Relaxed structures: P213 RhSi(100) on F-43m AlSb(110)

6 cells of RhSi(100) on 5 of AlSb(110), with [012] along [1-11]; the film is strained by +4.2% and −1.8% in the plane and −0.7% along its normal. The learned potential PET-MAD placed the film on the substrate, for up to three pairs of terminations. DFT then relaxed up to 6 Å on each side of the interface, with the rest of the substrate held and the rest of the film rigid, and the same atoms of each slab alone.

The interface (55 Al, 60 Rh, 55 Sb and 60 Si atoms), relaxed in r2SCAN+rVV10:
230
Lattice="-8.7189 6.1652 0 -4.3594 -12.3304 0 0 0 48" pbc="T T F"
Sb -6.543 -10.596 6.999
Sb -10.903 -4.431 6.999
Sb -6.543 -4.431 6.999
Sb -2.184 -4.431 6.999
Sb -6.543 1.735 6.999
Al -4.366 -11.844 7.81
Al -8.726 -5.679 7.81
Al -4.366 -5.679 7.81
Al -8.726 0.486 7.81
Al -4.366 0.486 7.81
Al -6.537 -9.275 9.327
Al -10.896 -3.109 9.327
Al -6.537 -3.109 9.327
Al -2.177 -3.109 9.327
Al -6.537 3.056 9.327
Sb -8.717 -7.724 9.466
Sb -4.357 -7.724 9.466
Sb -8.717 -1.559 9.466
Sb -4.357 -1.559 9.466
Sb -8.717 4.606 9.466
Al -4.36 -12.31 11.625
Sb -6.538 -10.76 11.58
Al -8.72 -6.145 11.625
Al -4.36 -6.145 11.625
Sb -10.897 -4.595 11.58
Sb -6.538 -4.595 11.58
Sb -2.178 -4.595 11.58
Al -8.72 0.02 11.625
Al -4.36 0.02 11.625
Sb -6.538 1.571 11.58
Al -6.539 -9.248 13.782
Sb -8.719 -7.707 13.782
Sb -4.359 -7.707 13.782
Al -10.899 -3.083 13.782
Al -6.539 -3.083 13.782
Al -2.18 -3.083 13.782
Sb -8.719 -1.541 13.782
Sb -4.359 -1.541 13.782
Al -6.539 3.083 13.782
Sb -8.719 4.624 13.782
Al -8.719 -6.165 15.962
Al -4.359 -6.165 15.962
Sb -10.899 -4.624 15.962
Sb -6.539 -4.624 15.962
Sb -2.18 -4.624 15.962
Al -8.719 0 15.962
Al -4.359 0 15.962
Al 0 0 15.962
Sb -6.539 1.541 15.962
Sb -2.18 1.541 15.962
Al -6.539 -9.248 18.142
Sb -8.719 -7.707 18.142
Sb -4.359 -7.707 18.142
Al -10.899 -3.083 18.142
Al -6.539 -3.083 18.142
Al -2.18 -3.083 18.142
Sb -8.719 -1.541 18.142
Sb -4.359 -1.541 18.142
Al -6.539 3.083 18.142
Sb -8.719 4.624 18.142
Al -8.719 -6.165 20.322
Al -4.359 -6.165 20.322
Sb -10.899 -4.624 20.322
Sb -6.539 -4.624 20.322
Sb -2.18 -4.624 20.322
Al -8.719 0 20.322
Al -4.359 0 20.322
Al 0 0 20.322
Sb -6.539 1.541 20.322
Sb -2.18 1.541 20.322
Al -6.539 -9.248 22.501
Sb -8.719 -7.707 22.501
Sb -4.359 -7.707 22.501
Al -10.899 -3.083 22.501
Al -6.539 -3.083 22.501
Al -2.18 -3.083 22.501
Sb -8.719 -1.541 22.501
Sb -4.359 -1.541 22.501
Al -6.539 3.083 22.501
Sb -8.719 4.624 22.501
Al -8.698 -6.124 24.64
Sb -10.915 -4.645 24.644
Sb -6.484 -4.634 24.644
Sb -6.544 1.512 24.646
Sb -2.181 1.48 24.614
Al -4.307 -6.16 24.67
Sb -2.184 -4.55 24.748
Al -8.752 0.03 24.689
Al -4.355 -0.045 24.739
Al -0.011 -0.016 24.663
Al -6.49 -9.271 26.713
Sb -8.677 -7.785 26.691
Al -6.44 -2.972 26.708
Al -6.582 3.175 26.715
Sb -4.356 -7.723 26.838
Al -10.898 -3.092 26.792
Sb -8.697 -1.623 26.792
Sb -8.778 4.682 26.887
Al -2.216 -3.056 27.014
Sb -4.318 -1.391 27.076
Sb -2.089 -5.162 28.765
Sb -10.629 -4.822 28.788
Sb -6.649 -4.548 28.796
Sb -6.841 1.607 28.796
Al -4.41 -12.138 28.957
Al -8.521 -6.485 28.989
Al -4.61 -6.233 29.035
Sb -6.978 -10.229 29.188
Al -8.418 -0.533 29.211
Al -4.618 0.256 29.33
Rh -7.796 -7.81 30.962
Si -7.467 -3.355 31.001
Rh -1.219 0.568 31.015
Rh -3.33 -5.582 31.109
Rh -9.934 -3.595 31.135
Rh -5.358 -1.447 31.067
Si -9.506 0.925 31.121
Rh -7.655 2.602 31.134
Si -5.154 -7.467 31.157
Si -11.739 -5.315 31.202
Si -2.932 -1.245 31.172
Si -5.248 2.898 31.161
Rh -8.367 -1.173 31.655
Si -8.743 4.717 31.74
Si -8.716 -5.644 31.831
Si -6.506 -9.665 31.924
Si -4.346 -3.524 31.87
Si -10.889 -1.504 31.856
Si -6.549 0.557 31.856
Rh -4.045 -9.476 32.033
Rh -10.591 -7.359 31.96
Rh -6.212 -5.442 32.004
Rh -1.81 -3.261 31.979
Rh -4.054 0.861 31.955
Rh -6.492 -2.868 33.245
Si -6.918 -7.266 33.346
Si -9.046 -3.106 33.327
Si -4.702 -11.365 33.393
Rh -8.598 -9.044 33.373
Rh -4.181 -6.983 33.356
Si -2.489 -5.169 33.396
Rh -10.788 -4.939 33.413
Si -4.682 -1.061 33.358
Rh -2.063 -0.786 33.373
Rh -8.601 1.202 33.36
Si -6.861 3.048 33.4
Si -9.734 -6.965 34.219
Rh -7.949 -5.104 34.227
Si -5.366 -4.889 34.19
Rh -3.6 -3.067 34.236
Si -11.886 -2.847 34.248
Rh -10.068 -1.031 34.216
Si -7.561 -0.848 34.175
Rh -5.793 1.016 34.25
Si -3.197 1.259 34.237
Si -9.719 3.326 34.221
Rh -5.765 -9.19 34.284
Rh -7.959 5.15 34.254
Rh -5.546 -1.445 35.63
Rh -7.721 -7.577 35.656
Si -5.063 -7.319 35.686
Rh -3.333 -5.533 35.655
Si -11.621 -5.282 35.699
Rh -9.868 -3.468 35.658
Si -7.257 -3.23 35.671
Si -2.902 -1.174 35.687
Rh -1.171 0.637 35.67
Si -9.437 0.881 35.687
Rh -7.71 2.687 35.66
Si -5.085 2.933 35.682
Si -6.583 -9.649 36.521
Rh -3.986 -9.444 36.537
Rh -10.526 -7.389 36.537
Si -8.763 -5.539 36.521
Rh -6.166 -5.334 36.537
Si -4.403 -3.484 36.521
Rh -1.807 -3.279 36.537
Si -10.942 -1.429 36.521
Rh -8.346 -1.224 36.537
Si -6.583 0.626 36.521
Rh -3.986 0.831 36.537
Si -8.763 4.736 36.521
Si -4.676 -11.347 37.983
Rh -8.61 -9.037 37.961
Si -6.856 -7.237 37.983
Rh -4.25 -6.982 37.961
Si -2.496 -5.182 37.983
Rh -10.79 -4.927 37.961
Si -9.035 -3.127 37.983
Rh -6.43 -2.872 37.961
Si -4.676 -1.072 37.983
Rh -2.071 -0.816 37.961
Rh -8.61 1.239 37.961
Si -6.856 3.038 37.983
Rh -5.786 -9.261 38.773
Si -9.711 -6.955 38.841
Rh -7.966 -5.151 38.773
Si -5.352 -4.9 38.841
Rh -3.606 -3.096 38.773
Si -11.891 -2.845 38.841
Rh -10.146 -1.041 38.773
Si -7.532 -0.79 38.841
Rh -5.786 1.014 38.773
Si -3.172 1.265 38.841
Si -9.711 3.32 38.841
Rh -7.966 5.125 38.773
Rh -7.658 -7.633 40.253
Si -5.106 -7.315 40.345
Rh -3.299 -5.578 40.253
Si -11.646 -5.26 40.345
Rh -9.838 -3.523 40.253
Si -7.286 -3.205 40.345
Rh -5.479 -1.468 40.253
Si -2.927 -1.15 40.345
Rh -1.119 0.587 40.253
Si -9.466 0.905 40.345
Rh -7.658 2.642 40.253
Si -5.106 2.96 40.345
Si -6.596 -9.71 41.04
Rh -4.007 -9.36 40.999
Rh -10.546 -7.305 40.999
Si -8.776 -5.599 41.04
Rh -6.187 -5.249 40.999
Si -4.416 -3.544 41.04
Rh -1.827 -3.194 40.999
Si -10.955 -1.489 41.04
Rh -8.367 -1.139 40.999
Si -6.596 0.566 41.04
Rh -4.007 0.916 40.999
Si -8.776 4.676 41.04

The strained slab of P213 RhSi(100) alone (60 Rh and 60 Si atoms), relaxed in r2SCAN+rVV10:
120
Lattice="-8.7189 6.1652 0 -4.3594 -12.3304 0 0 0 23.04" pbc="T T F"
Rh -7.643 -7.701 6.573
Si -5.225 -7.386 6.619
Rh -3.284 -5.646 6.573
Si -11.764 -5.331 6.619
Rh -9.823 -3.591 6.573
Si -7.405 -3.276 6.619
Rh -5.464 -1.536 6.573
Si -3.045 -1.221 6.619
Rh -1.104 0.519 6.573
Si -9.584 0.834 6.619
Rh -7.643 2.574 6.573
Si -5.225 2.889 6.619
Si -6.49 -9.73 7.267
Rh -3.986 -9.391 7.33
Rh -10.526 -7.336 7.33
Si -8.67 -5.619 7.267
Rh -6.166 -5.281 7.33
Si -4.311 -3.564 7.267
Rh -1.807 -3.226 7.33
Si -10.85 -1.509 7.267
Rh -8.346 -1.171 7.33
Si -6.49 0.546 7.267
Rh -3.986 0.885 7.33
Si -8.67 4.656 7.267
Si -4.68 -11.346 8.775
Rh -8.641 -9.052 8.808
Si -6.859 -7.236 8.775
Rh -4.281 -6.997 8.808
Si -2.5 -5.181 8.775
Rh -10.82 -4.942 8.808
Si -9.039 -3.125 8.775
Rh -6.461 -2.887 8.808
Si -4.68 -1.07 8.775
Rh -2.101 -0.832 8.808
Rh -8.641 1.223 8.808
Si -6.859 3.04 8.775
Rh -5.77 -9.26 9.632
Si -3.192 -9.024 9.624
Si -9.731 -6.969 9.624
Rh -7.95 -5.15 9.632
Si -5.371 -4.914 9.624
Rh -3.59 -3.095 9.632
Si -1.012 -2.859 9.624
Rh -10.129 -1.04 9.632
Si -7.551 -0.804 9.624
Rh -5.77 1.015 9.632
Si -3.192 1.251 9.624
Rh -7.95 5.125 9.632
Rh -7.694 -7.591 11.07
Si -5.091 -7.342 11.097
Rh -3.334 -5.536 11.07
Si -11.631 -5.286 11.097
Rh -9.873 -3.48 11.07
Si -7.271 -3.231 11.097
Rh -5.514 -1.425 11.07
Si -2.912 -1.176 11.097
Rh -1.155 0.63 11.07
Si -9.451 0.879 11.097
Rh -7.694 2.685 11.07
Si -5.091 2.934 11.097
Si -6.587 -9.65 11.928
Rh -3.99 -9.445 11.944
Rh -10.529 -7.39 11.944
Si -8.766 -5.54 11.928
Rh -6.17 -5.335 11.944
Si -4.407 -3.485 11.928
Rh -1.81 -3.28 11.944
Si -10.946 -1.43 11.928
Rh -8.35 -1.225 11.944
Si -6.587 0.625 11.928
Rh -3.99 0.83 11.944
Si -8.766 4.736 11.928
Si -4.68 -11.348 13.39
Rh -8.614 -9.038 13.368
Si -6.859 -7.238 13.39
Rh -4.254 -6.982 13.368
Si -2.5 -5.183 13.39
Rh -10.793 -4.927 13.368
Si -9.039 -3.128 13.39
Rh -6.434 -2.872 13.368
Si -4.68 -1.073 13.39
Rh -2.074 -0.817 13.368
Rh -8.614 1.238 13.368
Si -6.859 3.037 13.39
Rh -5.79 -9.262 14.18
Si -9.715 -6.956 14.248
Rh -7.97 -5.152 14.18
Si -5.356 -4.901 14.248
Rh -3.61 -3.097 14.18
Si -11.895 -2.846 14.248
Rh -10.149 -1.042 14.18
Si -7.535 -0.791 14.248
Rh -5.79 1.014 14.18
Si -3.176 1.265 14.248
Si -9.715 3.32 14.248
Rh -7.97 5.124 14.18
Rh -7.662 -7.634 15.66
Rh -3.302 -5.579 15.66
Rh -9.842 -3.524 15.66
Rh -5.482 -1.469 15.66
Rh -1.123 0.586 15.66
Rh -7.662 2.641 15.66
Si -5.11 -7.316 15.752
Si -11.649 -5.261 15.752
Si -7.29 -3.206 15.752
Si -2.93 -1.151 15.752
Si -9.469 0.904 15.752
Si -5.11 2.959 15.752
Si -6.6 -9.71 16.447
Rh -4.011 -9.36 16.407
Rh -10.55 -7.305 16.407
Si -8.779 -5.6 16.447
Rh -6.191 -5.25 16.407
Si -4.42 -3.545 16.447
Rh -1.831 -3.195 16.407
Si -10.959 -1.49 16.447
Rh -8.37 -1.14 16.407
Si -6.6 0.565 16.447
Rh -4.011 0.915 16.407
Si -8.779 4.675 16.447
